Relaxed structures from a DFT study of SiMe2(NMe2)2 adsorbed on fluorinated monoclinic HfO2(001), with 7.6 bridging F per nm²

They can include metastable forms and reference structures, such as a clean host or a free molecule. Learned potentials proposed many of the starting structures, and made any amorphous part.

A slab (C6F16H18Hf32N2O56Si), relaxed in r2SCAN+rVV10 with the first 28 atoms held:
131
Lattice="10.179 0 0 0 10.3684 0 0 0 31" pbc="T T F"
F 4.031 1.17 5
F 9.121 1.17 5
F 4.032 6.354 5
F 9.121 6.354 5
O 4.256 3.743 5.235
O 9.346 3.743 5.235
O 4.256 8.927 5.235
O 9.346 8.927 5.235
F 1.398 0.967 5.609
F 6.487 0.967 5.609
F 1.398 6.151 5.609
F 6.488 6.151 5.609
Hf 3.034 4.912 6.149
Hf 8.123 4.912 6.149
Hf 3.034 10.096 6.149
Hf 8.123 10.096 6.149
Hf 0.001 2.387 6.374
Hf 5.09 2.387 6.374
Hf 0.001 7.572 6.374
Hf 5.09 7.572 6.374
O 1.676 3.53 6.748
O 6.765 3.53 6.748
O 1.676 8.714 6.748
O 6.765 8.714 6.748
O 3.606 1.24 7.465
O 8.695 1.24 7.466
O 3.606 6.424 7.466
O 8.695 6.424 7.465
O 4.038 3.889 7.768
O 9.126 3.888 7.767
O 4.035 9.074 7.777
O 9.13 9.073 7.768
O 0.853 1.601 8.266
O 5.939 1.599 8.268
O 0.85 6.787 8.263
O 5.942 6.781 8.265
Hf 2.464 2.773 8.666
Hf 7.55 2.772 8.661
Hf 2.453 7.965 8.672
Hf 7.551 7.959 8.663
Hf 4.706 0.227 9.118
Hf 9.812 0.22 9.117
Hf 4.704 5.411 9.111
Hf 9.794 5.41 9.107
O 1.272 4.221 9.439
O 6.364 9.409 9.442
O 6.352 4.212 9.451
O 1.287 9.414 9.459
O 3.139 1.322 10.064
O 8.233 1.324 10.055
O 3.138 6.513 10.053
O 8.226 6.507 10.053
O 3.615 3.834 10.344
O 8.696 3.848 10.335
O 8.713 9.026 10.336
O 3.623 9.039 10.37
O 0.399 6.137 10.937
O 0.393 0.94 10.967
O 5.479 0.94 10.971
O 5.473 6.128 10.956
Hf 2.056 4.948 11.271
Hf 7.126 4.936 11.283
Hf 2.076 10.148 11.331
Hf 7.144 10.124 11.28
Hf 9.369 2.397 11.718
Hf 4.3 7.599 11.741
Hf 9.394 7.582 11.72
Hf 4.275 2.38 11.756
O 0.801 3.579 12.1
O 5.9 3.551 12.139
O 0.859 8.717 12.1
O 5.95 8.708 12.094
O 7.777 1.283 12.639
O 2.717 6.479 12.634
O 7.811 6.461 12.63
O 2.698 1.315 12.662
O 8.238 3.928 12.917
O 3.15 3.953 12.909
O 8.268 9.121 12.913
O 3.187 9.155 13
O 10.118 1.683 13.631
O 5.088 6.823 13.648
O 10.165 6.82 13.642
O 5.024 1.672 13.727
Hf 1.639 2.786 13.971
Hf 6.743 2.763 14.009
Hf 1.683 7.942 13.984
Hf 6.784 7.933 13.985
Hf 8.811 0.27 14.249
Hf 3.727 5.449 14.241
Hf 8.809 5.437 14.244
Hf 3.71 0.291 14.489
F 5.398 9.338 14.685
F 0.273 9.37 14.674
F 0.282 4.231 14.778
F 5.383 4.242 14.772
O 2.302 1.423 15.178
O 7.566 1.408 15.185
O 2.514 6.606 15.184
O 7.593 6.596 15.183
F 2.751 3.976 15.376
F 7.827 3.969 15.389
F 2.632 9.139 15.446
F 7.859 9.154 15.388
H 0.116 0.822 16.382
H 5.664 2.1 16.431
H 3.969 2.618 16.66
H 6.348 10.319 16.684
N 4.324 0.536 16.898
C 4.755 1.955 17.015
H 1.099 2.901 17.114
H 5.253 9.007 17.145
H 0.496 9.671 17.219
C 5.487 10.059 17.293
C 0.342 0.369 17.37
H 2.66 8.198 17.482
N 1.501 1 17.943
H 9.638 0.522 18.001
H 5.018 2.213 18.046
C 1.306 2.43 18.084
Si 3.015 0.233 18.172
H 5.754 10.218 18.343
C 2.792 8.768 18.399
H 2.189 2.914 18.498
H 0.457 2.64 18.746
H 3.655 8.36 18.93
H 1.92 8.605 19.039
C 3.675 0.92 19.789
H 3.641 2.006 19.865
H 4.691 0.604 20.025
H 3.022 0.526 20.573

A slab (C6F16H18Hf32N2O56Si), relaxed in r2SCAN+rVV10 with the first 28 atoms held:
131
Lattice="10.179 0 0 0 10.3684 0 0 0 31" pbc="T T F"
F 4.031 1.17 5
F 9.121 1.17 5
F 4.032 6.354 5
F 9.121 6.354 5
O 4.256 3.743 5.235
O 9.346 3.743 5.235
O 4.256 8.927 5.235
O 9.346 8.927 5.235
F 1.398 0.967 5.609
F 6.487 0.967 5.609
F 1.398 6.151 5.609
F 6.488 6.151 5.609
Hf 3.034 4.912 6.149
Hf 8.123 4.912 6.149
Hf 3.034 10.096 6.149
Hf 8.123 10.096 6.149
Hf 0.001 2.387 6.374
Hf 5.09 2.387 6.374
Hf 0.001 7.572 6.374
Hf 5.09 7.572 6.374
O 1.676 3.53 6.748
O 6.765 3.53 6.748
O 1.676 8.714 6.748
O 6.765 8.714 6.748
O 3.606 1.24 7.465
O 8.695 1.24 7.466
O 3.606 6.424 7.466
O 8.695 6.424 7.465
O 4.038 3.889 7.768
O 9.127 3.889 7.767
O 4.035 9.075 7.776
O 9.13 9.073 7.768
O 0.854 1.599 8.266
O 5.938 1.6 8.269
O 0.849 6.788 8.264
O 5.941 6.782 8.267
Hf 2.464 2.773 8.666
Hf 7.55 2.772 8.66
Hf 2.454 7.964 8.671
Hf 7.551 7.958 8.663
Hf 4.705 0.227 9.117
Hf 9.812 0.22 9.118
Hf 4.704 5.411 9.112
Hf 9.794 5.411 9.109
O 1.273 4.224 9.439
O 6.364 9.411 9.439
O 6.352 4.213 9.451
O 1.283 9.407 9.466
O 3.139 1.321 10.061
O 8.232 1.324 10.054
O 3.137 6.513 10.054
O 8.225 6.508 10.054
O 3.616 3.834 10.342
O 8.697 3.849 10.334
O 8.713 9.027 10.337
O 3.622 9.037 10.366
O 0.398 6.138 10.945
O 0.393 0.94 10.965
O 5.478 0.937 10.972
O 5.469 6.123 10.962
Hf 2.056 4.948 11.272
Hf 7.128 4.938 11.283
Hf 2.077 10.148 11.331
Hf 7.141 10.122 11.278
Hf 9.367 2.396 11.715
Hf 4.295 7.599 11.742
Hf 9.397 7.587 11.725
Hf 4.282 2.385 11.753
O 5.909 3.547 12.14
O 0.809 3.567 12.092
O 0.848 8.735 12.126
O 5.952 8.7 12.089
O 7.774 1.279 12.637
O 2.711 6.484 12.637
O 7.811 6.462 12.63
O 2.706 1.322 12.654
O 8.242 3.93 12.918
O 3.151 3.955 12.904
O 8.267 9.117 12.911
O 3.186 9.16 12.985
O 10.113 1.684 13.624
O 5.025 1.684 13.734
O 5.071 6.833 13.66
O 10.151 6.852 13.658
Hf 1.641 2.766 13.964
Hf 6.754 2.758 14.012
Hf 1.689 7.94 13.998
Hf 6.779 7.929 13.986
Hf 8.82 0.256 14.237
Hf 3.722 5.437 14.242
Hf 8.81 5.442 14.243
Hf 3.714 0.29 14.482
F 0.308 4.259 14.735
F 5.429 9.367 14.67
F 5.401 4.251 14.767
F 0.316 9.42 14.753
O 2.251 1.355 15.156
O 7.6 1.403 15.182
O 2.471 6.554 15.179
O 7.579 6.586 15.182
F 2.778 3.92 15.37
F 7.851 3.961 15.392
F 2.764 9.06 15.429
F 7.871 9.144 15.384
H 5.859 1.933 16.478
H 4.231 2.696 16.533
H 0.496 2.873 16.689
H 6.168 10.044 16.73
N 4.268 0.602 16.874
H 0.297 1.133 16.965
C 4.888 1.951 16.975
H 1.104 9.464 17.125
H 4.863 8.971 17.268
C 5.274 9.979 17.345
C 0.557 2.077 17.443
H 2.359 4.059 17.885
H 2.388 8.55 17.895
N 1.869 2.008 18.046
H 5.088 2.227 18.017
C 1.791 9.46 17.967
Si 2.853 0.61 18.081
H 9.969 2.299 18.198
H 5.564 10.169 18.381
C 2.255 3.272 18.643
H 1.208 9.413 18.892
H 3.204 3.182 19.172
H 1.5 3.603 19.368
C 3.659 0.577 19.781
H 4.502 1.252 19.93
H 4 9.939 20.032
H 2.889 0.85 20.506

A slab (C6F16H18Hf32N2O56Si), relaxed in r2SCAN+rVV10 with the first 28 atoms held:
131
Lattice="10.179 0 0 0 10.3684 0 0 0 31" pbc="T T F"
F 4.031 1.17 5
F 9.121 1.17 5
F 4.032 6.354 5
F 9.121 6.354 5
O 4.256 3.743 5.235
O 9.346 3.743 5.235
O 4.256 8.927 5.235
O 9.346 8.927 5.235
F 1.398 0.967 5.609
F 6.487 0.967 5.609
F 1.398 6.151 5.609
F 6.488 6.151 5.609
Hf 3.034 4.912 6.149
Hf 8.123 4.912 6.149
Hf 3.034 10.096 6.149
Hf 8.123 10.096 6.149
Hf 0.001 2.387 6.374
Hf 5.09 2.387 6.374
Hf 0.001 7.572 6.374
Hf 5.09 7.572 6.374
O 1.676 3.53 6.748
O 6.765 3.53 6.748
O 1.676 8.714 6.748
O 6.765 8.714 6.748
O 3.606 1.24 7.465
O 8.695 1.24 7.466
O 3.606 6.424 7.466
O 8.695 6.424 7.465
O 4.033 3.889 7.774
O 9.131 3.89 7.763
O 4.035 9.076 7.775
O 9.132 9.073 7.766
O 0.856 1.598 8.266
O 5.936 1.601 8.269
O 0.853 6.783 8.268
O 5.938 6.785 8.267
Hf 2.459 2.776 8.67
Hf 7.553 2.768 8.656
Hf 2.457 7.965 8.674
Hf 7.55 7.958 8.659
Hf 4.702 0.231 9.122
Hf 9.814 0.216 9.115
Hf 4.698 5.413 9.113
Hf 9.798 5.407 9.109
O 6.358 4.219 9.436
O 6.361 9.414 9.435
O 1.261 4.203 9.465
O 1.287 9.41 9.465
O 8.241 1.32 10.036
O 8.232 6.506 10.046
O 3.124 1.331 10.087
O 3.138 6.516 10.056
O 8.705 3.84 10.324
O 8.711 9.029 10.327
O 3.608 3.843 10.361
O 3.626 9.043 10.358
O 0.399 0.933 10.977
O 5.463 0.942 10.973
O 0.392 6.12 10.959
O 5.482 6.127 10.951
Hf 2.045 4.925 11.306
Hf 7.127 4.932 11.26
Hf 2.084 10.147 11.34
Hf 7.14 10.137 11.266
Hf 9.398 2.405 11.71
Hf 4.299 7.594 11.729
Hf 9.403 7.596 11.71
Hf 4.237 2.381 11.775
O 5.896 3.539 12.102
O 0.872 8.72 12.106
O 5.944 8.724 12.101
O 0.821 3.553 12.161
O 7.815 1.293 12.591
O 2.722 6.463 12.632
O 7.804 6.475 12.613
O 2.694 1.267 12.744
O 8.244 3.946 12.884
O 8.269 9.124 12.894
O 3.131 3.928 12.956
O 3.224 9.102 12.966
O 5.08 6.838 13.648
O 10.121 6.903 13.649
O 5.048 1.671 13.676
O 10.106 1.702 13.683
Hf 6.764 2.763 13.949
Hf 1.699 7.921 13.988
Hf 6.796 7.917 13.974
Hf 8.814 0.24 14.229
Hf 1.56 2.795 14.156
Hf 3.748 5.427 14.237
Hf 8.799 5.467 14.206
Hf 3.843 0.218 14.398
F 0.399 4.461 14.623
F 5.477 4.28 14.709
F 5.477 9.338 14.74
F 0.345 9.425 14.7
O 7.482 1.33 15.073
O 2.473 6.528 15.168
O 7.56 6.562 15.177
O 2.387 1.298 15.251
F 7.92 3.918 15.343
F 2.959 3.886 15.431
F 2.753 9.066 15.396
F 7.921 9.109 15.379
H 9.895 0.822 16.312
H 8.969 2.366 16.315
H 4.862 2.684 16.342
N 0.882 2.568 16.546
H 6.168 1.484 16.552
N 4.215 0.684 16.654
C 9.81 1.833 16.739
C 5.177 1.785 16.876
H 9.978 4.341 16.919
Si 2.386 1.381 17.018
H 1.55 4.493 17.135
H 1.026 9.604 17.065
H 5.745 9.725 17.244
C 0.7 3.832 17.275
H 4.116 9.025 17.265
C 4.693 9.924 17.469
H 9.595 1.661 17.802
C 1.552 10.244 17.771
H 5.24 2.043 17.935
H 0.551 3.66 18.346
H 2.297 9.625 18.27
H 3.325 3.372 18.356
H 0.844 0.19 18.539
C 2.904 2.383 18.54
H 4.618 10.156 18.539
H 3.621 1.815 19.135
H 2.017 2.516 19.162

A slab (C6F16H18Hf32N2O56Si), relaxed in r2SCAN+rVV10 with the first 28 atoms held:
131
Lattice="10.179 0 0 0 10.3684 0 0 0 31" pbc="T T F"
F 4.031 1.17 5
F 9.121 1.17 5
F 4.032 6.354 5
F 9.121 6.354 5
O 4.256 3.743 5.235
O 9.346 3.743 5.235
O 4.256 8.927 5.235
O 9.346 8.927 5.235
F 1.398 0.967 5.609
F 6.487 0.967 5.609
F 1.398 6.151 5.609
F 6.488 6.151 5.609
Hf 3.034 4.912 6.149
Hf 8.123 4.912 6.149
Hf 3.034 10.096 6.149
Hf 8.123 10.096 6.149
Hf 0.001 2.387 6.374
Hf 5.09 2.387 6.374
Hf 0.001 7.572 6.374
Hf 5.09 7.572 6.374
O 1.676 3.53 6.748
O 6.765 3.53 6.748
O 1.676 8.714 6.748
O 6.765 8.714 6.748
O 3.606 1.24 7.465
O 8.695 1.24 7.466
O 3.606 6.424 7.466
O 8.695 6.424 7.465
O 4.037 3.889 7.767
O 9.127 3.889 7.769
O 4.041 9.073 7.768
O 9.123 9.074 7.778
O 0.849 1.599 8.268
O 5.944 1.599 8.265
O 0.853 6.781 8.264
O 5.94 6.786 8.262
Hf 2.46 2.772 8.661
Hf 7.553 2.774 8.666
Hf 2.462 7.958 8.662
Hf 7.542 7.965 8.673
Hf 4.724 0.22 9.117
Hf 9.794 0.227 9.118
Hf 4.705 5.411 9.108
Hf 9.794 5.412 9.111
O 6.362 4.222 9.441
O 1.273 9.408 9.441
O 1.263 4.213 9.451
O 6.374 9.409 9.466
O 3.145 1.324 10.053
O 8.228 1.322 10.063
O 3.137 6.508 10.053
O 8.228 6.513 10.054
O 3.608 3.849 10.334
O 8.705 3.834 10.344
O 3.623 9.026 10.335
O 8.711 9.04 10.372
O 5.491 6.142 10.94
O 0.39 0.942 10.968
O 5.485 0.944 10.964
O 0.384 6.129 10.955
Hf 2.037 4.938 11.282
Hf 7.146 4.949 11.273
Hf 2.052 10.123 11.276
Hf 7.167 10.15 11.336
Hf 4.282 2.398 11.716
Hf 4.306 7.585 11.722
Hf 9.387 7.598 11.744
Hf 9.367 2.382 11.755
O 0.814 3.551 12.139
O 5.893 3.579 12.1
O 0.857 8.71 12.096
O 5.938 8.735 12.121
O 2.687 1.282 12.633
O 2.725 6.461 12.629
O 7.8 6.483 12.637
O 7.792 1.319 12.658
O 3.152 3.929 12.917
O 8.242 3.954 12.908
O 3.177 9.117 12.906
O 8.276 9.156 13.003
O 5.033 1.679 13.627
O 10.175 6.817 13.646
O 10.124 1.667 13.73
O 5.07 6.836 13.652
Hf 1.66 2.767 14.008
Hf 6.733 2.78 13.969
Hf 1.693 7.929 13.983
Hf 6.768 7.951 13.996
Hf 3.72 0.266 14.233
Hf 3.723 5.438 14.246
Hf 8.812 5.447 14.243
Hf 8.815 0.287 14.496
F 0.306 9.318 14.695
F 5.366 9.407 14.733
F 0.291 4.239 14.769
F 5.37 4.226 14.771
O 2.504 1.423 15.18
O 7.395 1.411 15.175
O 2.504 6.597 15.182
O 7.594 6.601 15.183
F 2.733 3.978 15.389
F 7.834 3.969 15.373
F 7.74 9.125 15.448
F 2.762 9.159 15.373
H 0.223 2.342 16.432
H 1.357 0.279 16.638
N 9.44 0.503 16.876
H 8.702 2.5 16.898
H 6.101 10.22 16.913
C 9.625 1.962 17.097
H 0.515 9.159 17.092
C 0.558 10.234 17.247
H 8.259 7.922 17.335
H 6.378 1.476 17.517
C 6.482 0.419 17.76
H 9.96 2.156 18.12
Si 8.226 10.271 18.141
H 0.79 0.066 18.3
C 8.391 8.424 18.294
H 5.871 0.2 18.64
H 9.342 8.102 18.718
H 7.601 8.073 18.964
H 7.388 2.285 19.391
N 8.627 0.606 19.665
C 8.113 1.889 20.101
H 8.915 2.633 20.209
H 9.948 9.464 20.298
C 9.605 0.085 20.597
H 0.307 0.74 20.677
H 7.617 1.8 21.076
H 9.173 -0.001 21.603

A slab (C6F16H18Hf32N2O56Si), relaxed in r2SCAN+rVV10 with the first 28 atoms held:
131
Lattice="10.179 0 0 0 10.3684 0 0 0 31" pbc="T T F"
F 4.031 1.17 5
F 9.121 1.17 5
F 4.032 6.354 5
F 9.121 6.354 5
O 4.256 3.743 5.235
O 9.346 3.743 5.235
O 4.256 8.927 5.235
O 9.346 8.927 5.235
F 1.398 0.967 5.609
F 6.487 0.967 5.609
F 1.398 6.151 5.609
F 6.488 6.151 5.609
Hf 3.034 4.912 6.149
Hf 8.123 4.912 6.149
Hf 3.034 10.096 6.149
Hf 8.123 10.096 6.149
Hf 0.001 2.387 6.374
Hf 5.09 2.387 6.374
Hf 0.001 7.572 6.374
Hf 5.09 7.572 6.374
O 1.676 3.53 6.748
O 6.765 3.53 6.748
O 1.676 8.714 6.748
O 6.765 8.714 6.748
O 3.606 1.24 7.465
O 8.695 1.24 7.466
O 3.606 6.424 7.466
O 8.695 6.424 7.465
O 4.038 3.889 7.769
O 9.126 3.889 7.771
O 4.038 9.073 7.77
O 9.125 9.073 7.773
O 0.852 1.597 8.265
O 5.942 1.598 8.263
O 0.852 6.782 8.265
O 5.942 6.783 8.263
Hf 2.46 2.774 8.663
Hf 7.549 2.775 8.666
Hf 2.46 7.957 8.664
Hf 7.548 7.959 8.668
Hf 4.711 0.225 9.113
Hf 9.795 0.226 9.114
Hf 4.709 5.41 9.114
Hf 9.795 5.41 9.114
O 1.268 4.218 9.448
O 6.363 4.221 9.45
O 1.267 9.399 9.451
O 6.362 9.402 9.455
O 3.14 1.325 10.053
O 8.228 1.324 10.057
O 3.139 6.509 10.056
O 8.228 6.509 10.057
O 3.615 3.847 10.339
O 8.707 3.844 10.347
O 3.616 9.03 10.344
O 8.706 9.029 10.355
O 0.392 0.945 10.957
O 5.487 0.951 10.951
O 0.39 6.131 10.96
O 5.486 6.137 10.954
Hf 2.048 4.941 11.285
Hf 7.149 4.951 11.291
Hf 2.047 10.122 11.287
Hf 7.147 10.134 11.298
Hf 4.29 2.398 11.724
Hf 9.382 2.398 11.74
Hf 4.293 7.585 11.733
Hf 9.382 7.585 11.745
O 0.833 3.545 12.117
O 5.912 3.563 12.111
O 0.829 8.735 12.129
O 5.913 8.75 12.127
O 2.705 1.277 12.634
O 7.802 1.296 12.645
O 2.707 6.465 12.64
O 7.802 6.48 12.647
O 3.163 3.932 12.92
O 8.254 3.951 12.93
O 3.161 9.112 12.926
O 8.253 9.136 12.947
O 5.052 1.664 13.639
O 10.147 1.655 13.674
O 10.148 6.842 13.679
O 5.054 6.852 13.657
Hf 1.673 2.76 14.006
Hf 6.744 2.774 13.993
Hf 1.665 7.953 14.021
Hf 6.751 7.962 14.014
Hf 3.725 0.259 14.25
Hf 8.793 0.277 14.311
Hf 3.715 5.45 14.253
Hf 8.8 5.454 14.296
F 0.299 4.201 14.734
F 5.378 4.23 14.76
F 0.289 9.387 14.757
F 5.377 9.412 14.773
O 2.514 1.427 15.179
O 7.478 1.399 15.171
O 2.488 6.602 15.19
O 7.509 6.585 15.178
F 2.749 3.979 15.386
F 7.837 3.95 15.388
F 7.832 9.145 15.418
F 2.738 9.174 15.397
H 10.11 2.239 16.503
H 9.836 5.751 16.536
H 9.448 0.571 16.613
H 0.956 0.882 17.047
C 10.132 1.319 17.091
H 7.009 3.193 17.419
H 1.671 4.724 17.38
H 8.277 5.441 17.367
C 9.351 5.515 17.517
N 9.905 4.313 18.062
H 9.559 6.408 18.125
C 1.159 4.414 18.296
N 9.705 1.587 18.431
C 7.191 3.275 18.489
H 1.56 3.444 18.594
H 6.768 4.218 18.843
Si 9.001 3.1 18.901
H 8.943 10.032 18.888
H 6.645 2.467 18.983
H 1.398 5.146 19.081
C 9.678 0.395 19.254
H 0.48 10.271 19.255
H 9.425 0.642 20.284
C 9.2 3.236 20.757
H 0.05 3.058 21.075
H 8.926 4.247 21.068
H 8.554 2.548 21.307
